Relaxed structures: Fm-3m TaN(100) on Fm-3m NbC(100)

1 cell of TaN(100) on 1 of NbC(100), with [01-1] along [011]; the film is strained by +2.0% and +2.0% in the plane and −0.5% along its normal. The learned potential PET-MAD placed the film on the substrate, for up to three pairs of terminations. DFT then relaxed up to 6 Å on each side of the interface, with the rest of the substrate held and the rest of the film rigid, and the same atoms of each slab alone.

The interface (6 C, 6 N, 6 Nb and 6 Ta atoms), relaxed in r2SCAN+rVV10:
24
Lattice="3.1643 0 0 0 3.1643 0 0 0 38.4" pbc="T T F"
C 0.004 0 6.888
Nb 1.586 1.584 7.105
Nb 0.002 0 9.225
C 1.584 1.581 9.169
C 0 0 11.422
Nb 1.582 1.582 11.422
C 1.582 1.581 13.646
Nb 0.002 3.164 13.702
Nb 1.586 1.579 15.891
C 0.001 3.162 15.889
Nb 3.149 0.001 18.04
C 1.582 1.582 18.157
N 0.045 3.154 20.286
Ta 1.62 1.573 20.355
Ta 2.879 0.058 22.447
N 1.324 1.64 22.645
N 3.062 0.03 24.608
Ta 1.521 1.609 24.846
Ta 2.635 0.018 26.831
N 1.038 1.602 26.974
N 2.782 0.043 29.001
Ta 1.198 1.616 29.213
Ta 2.647 3.144 31.131
N 1.07 1.568 31.47

The strained slab of Fm-3m TaN(100) alone (6 N and 6 Ta atoms), relaxed in r2SCAN+rVV10:
12
Lattice="3.1643 0 0 0 3.1643 0 0 0 25.6" pbc="T T F"
N 0.41 3.156 7.102
Ta 2.003 1.567 7.48
Ta 0.265 0.021 9.404
N 1.838 1.604 9.605
N 0.388 0.001 11.59
Ta 2.001 1.582 11.864
Ta 3.12 3.159 13.832
N 1.523 1.579 13.975
N 0.103 0.02 16.002
Ta 1.683 1.593 16.214
Ta 3.132 3.122 18.132
N 1.555 1.546 18.472
